Relaxed structures from a DFT study of AlClI adsorbed on Al-terminated θ-CuAl2(001)

They can include metastable forms and reference structures, such as a clean host or a free molecule. Learned potentials proposed many of the starting structures, and made any amorphous part.

A slab (Al65ClCu24I), relaxed in rev-vdW-DF2 with the first 48 atoms held:
91
Lattice="12.0884 0 0 0 12.0884 0 0 0 25" pbc="T T F"
Al 3.979 0.957 6
Al 10.023 0.957 6
Al 0.957 2.065 6
Al 7.001 2.065 6
Al 5.088 3.979 6
Al 11.132 3.979 6
Al 2.065 5.088 6
Al 8.11 5.088 6
Al 3.979 7.001 6
Al 10.023 7.001 6
Al 0.957 8.11 6
Al 7.001 8.11 6
Al 5.088 10.023 6
Al 11.132 10.023 6
Al 2.065 11.132 6
Al 8.11 11.132 6
Cu 0 0 7.218
Cu 6.044 0 7.218
Cu 3.022 3.022 7.218
Cu 9.066 3.022 7.218
Cu 0 6.044 7.218
Cu 6.044 6.044 7.218
Cu 3.022 9.066 7.218
Cu 9.066 9.066 7.218
Al 2.065 0.957 8.435
Al 8.11 0.957 8.435
Al 5.088 2.065 8.435
Al 11.132 2.065 8.435
Al 0.957 3.979 8.435
Al 7.001 3.979 8.435
Al 3.979 5.088 8.435
Al 10.023 5.088 8.435
Al 2.065 7.001 8.435
Al 8.11 7.001 8.435
Al 5.088 8.11 8.435
Al 11.132 8.11 8.435
Al 0.957 10.023 8.435
Al 7.001 10.023 8.435
Al 3.979 11.132 8.435
Al 10.023 11.132 8.435
Cu 0 0 9.653
Cu 6.044 0 9.653
Cu 3.022 3.022 9.653
Cu 9.066 3.022 9.653
Cu 0 6.044 9.653
Cu 6.044 6.044 9.653
Cu 3.022 9.066 9.653
Cu 9.066 9.066 9.653
Al 3.969 0.938 10.817
Al 9.989 0.921 10.803
Al 0.946 2.076 10.828
Al 6.981 2.075 10.799
Al 5.106 3.969 10.798
Al 11.139 3.971 10.828
Al 2.101 5.121 10.803
Al 8.12 5.105 10.82
Al 4.015 7.038 10.823
Al 10.005 6.99 10.82
Al 0.947 8.129 10.799
Al 11.142 10.005 10.798
Al 2.084 11.141 10.817
Al 8.073 11.096 10.823
Al 6.982 8.129 10.905
Al 5.101 10.01 10.917
Cu 0.003 0.006 12.117
Cu 3.016 3.019 12.117
Cu 9.069 3.022 12.117
Cu 0 6.041 12.117
Cu 6.071 6.05 12.132
Cu 9.06 9.039 12.132
Cu 3.03 9.092 12.135
Cu 6.018 12.08 12.135
Al 2.148 0.874 13.074
Al 8.141 0.979 13.087
Al 5.103 2.092 13.117
Al 11.164 2.099 13.098
Al 0.923 3.946 13.098
Al 6.983 3.947 13.118
Al 3.955 5.054 13.093
Al 9.951 5.16 13.079
Al 2.042 6.97 13.087
Al 11.163 8.127 13.118
Al 0.929 10.008 13.117
Al 10.057 11.155 13.093
Al 8.108 7.003 13.311
Al 3.986 11.124 13.332
Al 4.682 7.689 13.401
Al 7.422 10.428 13.4
Al 5.979 9.131 15.027
Cl 4.449 10.661 15.784
I 7.664 7.445 16.23

A slab (Al65ClCu24I), relaxed in rev-vdW-DF2 with the first 48 atoms held:
91
Lattice="12.0884 0 0 0 12.0884 0 0 0 25" pbc="T T F"
Al 3.979 0.957 6
Al 10.023 0.957 6
Al 0.957 2.065 6
Al 7.001 2.065 6
Al 5.088 3.979 6
Al 11.132 3.979 6
Al 2.065 5.088 6
Al 8.11 5.088 6
Al 3.979 7.001 6
Al 10.023 7.001 6
Al 0.957 8.11 6
Al 7.001 8.11 6
Al 5.088 10.023 6
Al 11.132 10.023 6
Al 2.065 11.132 6
Al 8.11 11.132 6
Cu 0 0 7.218
Cu 6.044 0 7.218
Cu 3.022 3.022 7.218
Cu 9.066 3.022 7.218
Cu 0 6.044 7.218
Cu 6.044 6.044 7.218
Cu 3.022 9.066 7.218
Cu 9.066 9.066 7.218
Al 2.065 0.957 8.435
Al 8.11 0.957 8.435
Al 5.088 2.065 8.435
Al 11.132 2.065 8.435
Al 0.957 3.979 8.435
Al 7.001 3.979 8.435
Al 3.979 5.088 8.435
Al 10.023 5.088 8.435
Al 2.065 7.001 8.435
Al 8.11 7.001 8.435
Al 5.088 8.11 8.435
Al 11.132 8.11 8.435
Al 0.957 10.023 8.435
Al 7.001 10.023 8.435
Al 3.979 11.132 8.435
Al 10.023 11.132 8.435
Cu 0 0 9.653
Cu 6.044 0 9.653
Cu 3.022 3.022 9.653
Cu 9.066 3.022 9.653
Cu 0 6.044 9.653
Cu 6.044 6.044 9.653
Cu 3.022 9.066 9.653
Cu 9.066 9.066 9.653
Al 10.027 0.937 10.807
Al 1.002 2.025 10.84
Al 6.996 2.078 10.826
Al 11.174 3.941 10.803
Al 5.1 3.974 10.826
Al 2.082 5.107 10.796
Al 8.128 5.106 10.81
Al 3.959 7.005 10.807
Al 10.018 6.996 10.824
Al 0.947 8.13 10.814
Al 6.963 8.152 10.803
Al 11.152 10.014 10.814
Al 5.048 10.068 10.84
Al 8.129 11.149 10.796
Al 3.954 0.932 10.87
Al 2.08 11.146 10.916
Cu 6.054 0.021 12.121
Cu 3.043 3.032 12.121
Cu 9.085 3.017 12.12
Cu 12.083 6.038 12.115
Cu 6.039 6.063 12.12
Cu 2.998 9.1 12.144
Cu 9.06 9.061 12.115
Cu 0.033 12.065 12.144
Al 8.181 0.906 13.098
Al 5.162 2.14 13.109
Al 11.14 2.088 13.1
Al 0.94 3.997 13.095
Al 7.007 3.985 13.114
Al 9.989 5.117 13.09
Al 3.929 5.159 13.098
Al 2.053 7.01 13.13
Al 8.139 6.966 13.09
Al 5.11 8.118 13.101
Al 11.196 8.174 13.063
Al 7.019 10.006 13.095
Al 10.032 11.119 13.13
Al 0.949 10.015 13.314
Al 1.741 1.328 13.424
Al 4.35 10.807 13.425
Al 3.095 0.073 15.234
I 1.285 10.352 16.09
Cl 4.103 1.08 16.834

A slab (Al65ClCu24I), relaxed in rev-vdW-DF2 with the first 48 atoms held:
91
Lattice="12.0884 0 0 0 12.0884 0 0 0 25" pbc="T T F"
Al 3.979 0.957 6
Al 10.023 0.957 6
Al 0.957 2.065 6
Al 7.001 2.065 6
Al 5.088 3.979 6
Al 11.132 3.979 6
Al 2.065 5.088 6
Al 8.11 5.088 6
Al 3.979 7.001 6
Al 10.023 7.001 6
Al 0.957 8.11 6
Al 7.001 8.11 6
Al 5.088 10.023 6
Al 11.132 10.023 6
Al 2.065 11.132 6
Al 8.11 11.132 6
Cu 0 0 7.218
Cu 6.044 0 7.218
Cu 3.022 3.022 7.218
Cu 9.066 3.022 7.218
Cu 0 6.044 7.218
Cu 6.044 6.044 7.218
Cu 3.022 9.066 7.218
Cu 9.066 9.066 7.218
Al 2.065 0.957 8.435
Al 8.11 0.957 8.435
Al 5.088 2.065 8.435
Al 11.132 2.065 8.435
Al 0.957 3.979 8.435
Al 7.001 3.979 8.435
Al 3.979 5.088 8.435
Al 10.023 5.088 8.435
Al 2.065 7.001 8.435
Al 8.11 7.001 8.435
Al 5.088 8.11 8.435
Al 11.132 8.11 8.435
Al 0.957 10.023 8.435
Al 7.001 10.023 8.435
Al 3.979 11.132 8.435
Al 10.023 11.132 8.435
Cu 0 0 9.653
Cu 6.044 0 9.653
Cu 3.022 3.022 9.653
Cu 9.066 3.022 9.653
Cu 0 6.044 9.653
Cu 6.044 6.044 9.653
Cu 3.022 9.066 9.653
Cu 9.066 9.066 9.653
Al 9.98 0.918 10.803
Al 3.967 0.952 10.826
Al 0.938 2.084 10.81
Al 6.984 2.085 10.796
Al 5.108 3.983 10.807
Al 11.137 3.974 10.824
Al 2.104 5.13 10.803
Al 8.119 5.108 10.814
Al 4.019 7.046 10.84
Al 10.002 6.991 10.814
Al 0.937 8.126 10.796
Al 11.127 10.003 10.807
Al 2.07 11.144 10.826
Al 8.065 11.092 10.84
Al 6.986 8.124 10.915
Al 5.112 9.998 10.871
Cu 6.023 0.01 12.121
Cu 3.028 3.041 12.12
Cu 9.072 3.016 12.115
Cu 0.006 6.039 12.115
Cu 6.068 6.077 12.144
Cu 9.033 9.043 12.144
Cu 3.012 9.087 12.121
Cu 12.07 12.083 12.12
Al 2.059 0.963 13.114
Al 8.126 0.975 13.095
Al 5.138 2.137 13.098
Al 11.166 2.094 13.09
Al 0.928 3.944 13.09
Al 7.013 3.988 13.13
Al 3.955 5.097 13.1
Al 9.959 5.151 13.063
Al 2.047 6.985 13.095
Al 11.122 8.097 13.131
Al 0.884 9.972 13.098
Al 3.904 11.207 13.108
Al 10.014 11.155 13.1
Al 8.118 6.992 13.312
Al 4.717 7.786 13.424
Al 7.324 10.393 13.424
Al 5.973 9.137 15.236
I 7.781 7.328 16.089
Cl 4.974 10.138 16.844

A slab (Al65ClCu24I), relaxed in rev-vdW-DF2 with the first 48 atoms held:
91
Lattice="12.0884 0 0 0 12.0884 0 0 0 25" pbc="T T F"
Al 3.979 0.957 6
Al 10.023 0.957 6
Al 0.957 2.065 6
Al 7.001 2.065 6
Al 5.088 3.979 6
Al 11.132 3.979 6
Al 2.065 5.088 6
Al 8.11 5.088 6
Al 3.979 7.001 6
Al 10.023 7.001 6
Al 0.957 8.11 6
Al 7.001 8.11 6
Al 5.088 10.023 6
Al 11.132 10.023 6
Al 2.065 11.132 6
Al 8.11 11.132 6
Cu 0 0 7.218
Cu 6.044 0 7.218
Cu 3.022 3.022 7.218
Cu 9.066 3.022 7.218
Cu 0 6.044 7.218
Cu 6.044 6.044 7.218
Cu 3.022 9.066 7.218
Cu 9.066 9.066 7.218
Al 2.065 0.957 8.435
Al 8.11 0.957 8.435
Al 5.088 2.065 8.435
Al 11.132 2.065 8.435
Al 0.957 3.979 8.435
Al 7.001 3.979 8.435
Al 3.979 5.088 8.435
Al 10.023 5.088 8.435
Al 2.065 7.001 8.435
Al 8.11 7.001 8.435
Al 5.088 8.11 8.435
Al 11.132 8.11 8.435
Al 0.957 10.023 8.435
Al 7.001 10.023 8.435
Al 3.979 11.132 8.435
Al 10.023 11.132 8.435
Cu 0 0 9.653
Cu 6.044 0 9.653
Cu 3.022 3.022 9.653
Cu 9.066 3.022 9.653
Cu 0 6.044 9.653
Cu 6.044 6.044 9.653
Cu 3.022 9.066 9.653
Cu 9.066 9.066 9.653
Al 10.004 0.941 10.796
Al 0.995 2.023 10.836
Al 6.98 2.074 10.812
Al 11.167 3.937 10.803
Al 5.096 3.958 10.812
Al 2.087 5.084 10.806
Al 8.114 5.092 10.829
Al 3.963 6.981 10.796
Al 10.005 6.983 10.811
Al 0.945 8.115 10.827
Al 6.959 8.145 10.803
Al 11.137 10.011 10.828
Al 5.045 10.061 10.836
Al 8.106 11.153 10.806
Al 3.968 0.946 10.925
Al 2.093 11.159 10.871
Cu 6.013 0.023 12.143
Cu 3.046 2.991 12.144
Cu 9.066 3.03 12.117
Cu 0.005 6.026 12.12
Cu 6.052 6.044 12.117
Cu 3.001 9.054 12.121
Cu 9.049 9.072 12.12
Cu 12.076 12.067 12.121
Al 8.098 0.971 13.13
Al 11.105 2.082 13.097
Al 6.918 3.896 13.065
Al 0.929 3.969 13.096
Al 3.992 5.076 13.129
Al 9.994 5.123 13.092
Al 2.116 6.927 13.099
Al 8.144 6.973 13.093
Al 5.104 8.083 13.097
Al 11.128 8.105 13.114
Al 0.886 9.952 13.114
Al 6.991 9.995 13.096
Al 9.948 11.183 13.099
Al 5.079 2.056 13.339
Al 1.676 1.282 13.415
Al 4.305 10.742 13.415
Al 3.072 0.05 15.195
Cl 4.679 1.656 15.678
I 2.028 11.096 17.247

A slab (Al65ClCu24I), relaxed in rev-vdW-DF2 with the first 48 atoms held:
91
Lattice="12.0884 0 0 0 12.0884 0 0 0 25" pbc="T T F"
Al 3.979 0.957 6
Al 10.023 0.957 6
Al 0.957 2.065 6
Al 7.001 2.065 6
Al 5.088 3.979 6
Al 11.132 3.979 6
Al 2.065 5.088 6
Al 8.11 5.088 6
Al 3.979 7.001 6
Al 10.023 7.001 6
Al 0.957 8.11 6
Al 7.001 8.11 6
Al 5.088 10.023 6
Al 11.132 10.023 6
Al 2.065 11.132 6
Al 8.11 11.132 6
Cu 0 0 7.218
Cu 6.044 0 7.218
Cu 3.022 3.022 7.218
Cu 9.066 3.022 7.218
Cu 0 6.044 7.218
Cu 6.044 6.044 7.218
Cu 3.022 9.066 7.218
Cu 9.066 9.066 7.218
Al 2.065 0.957 8.435
Al 8.11 0.957 8.435
Al 5.088 2.065 8.435
Al 11.132 2.065 8.435
Al 0.957 3.979 8.435
Al 7.001 3.979 8.435
Al 3.979 5.088 8.435
Al 10.023 5.088 8.435
Al 2.065 7.001 8.435
Al 8.11 7.001 8.435
Al 5.088 8.11 8.435
Al 11.132 8.11 8.435
Al 0.957 10.023 8.435
Al 7.001 10.023 8.435
Al 3.979 11.132 8.435
Al 10.023 11.132 8.435
Cu 0 0 9.653
Cu 6.044 0 9.653
Cu 3.022 3.022 9.653
Cu 9.066 3.022 9.653
Cu 0 6.044 9.653
Cu 6.044 6.044 9.653
Cu 3.022 9.066 9.653
Cu 9.066 9.066 9.653
Al 10.018 0.945 10.827
Al 4.021 0.995 10.836
Al 0.96 2.086 10.806
Al 11.151 3.963 10.796
Al 8.072 5.046 10.835
Al 2.086 5.096 10.812
Al 3.97 6.98 10.812
Al 9.988 6.959 10.803
Al 0.952 8.115 10.828
Al 6.98 8.106 10.806
Al 5.103 10.003 10.796
Al 11.149 10.005 10.811
Al 8.122 11.137 10.827
Al 2.107 11.167 10.803
Al 6.974 2.093 10.87
Al 5.098 3.968 10.924
Cu 0.018 0.005 12.12
Cu 3.053 3.045 12.144
Cu 9.079 3 12.121
Cu 6.021 6.013 12.143
Cu 0 6.052 12.117
Cu 9.061 9.049 12.12
Cu 3.015 9.066 12.116
Cu 6.066 12.076 12.121
Al 2.076 0.928 13.095
Al 8.18 0.887 13.115
Al 11.206 2.116 13.099
Al 0.968 3.992 13.129
Al 10.05 5.103 13.097
Al 2.147 6.919 13.066
Al 8.138 6.991 13.095
Al 5.074 8.098 13.129
Al 11.16 8.145 13.092
Al 6.95 9.949 13.099
Al 0.922 9.995 13.092
Al 3.963 11.104 13.097
Al 10.026 11.129 13.114
Al 3.986 5.08 13.337
Al 4.762 1.676 13.415
Al 7.39 4.304 13.414
Al 5.992 3.075 15.194
Cl 4.388 4.679 15.681
I 7.05 2.021 17.233
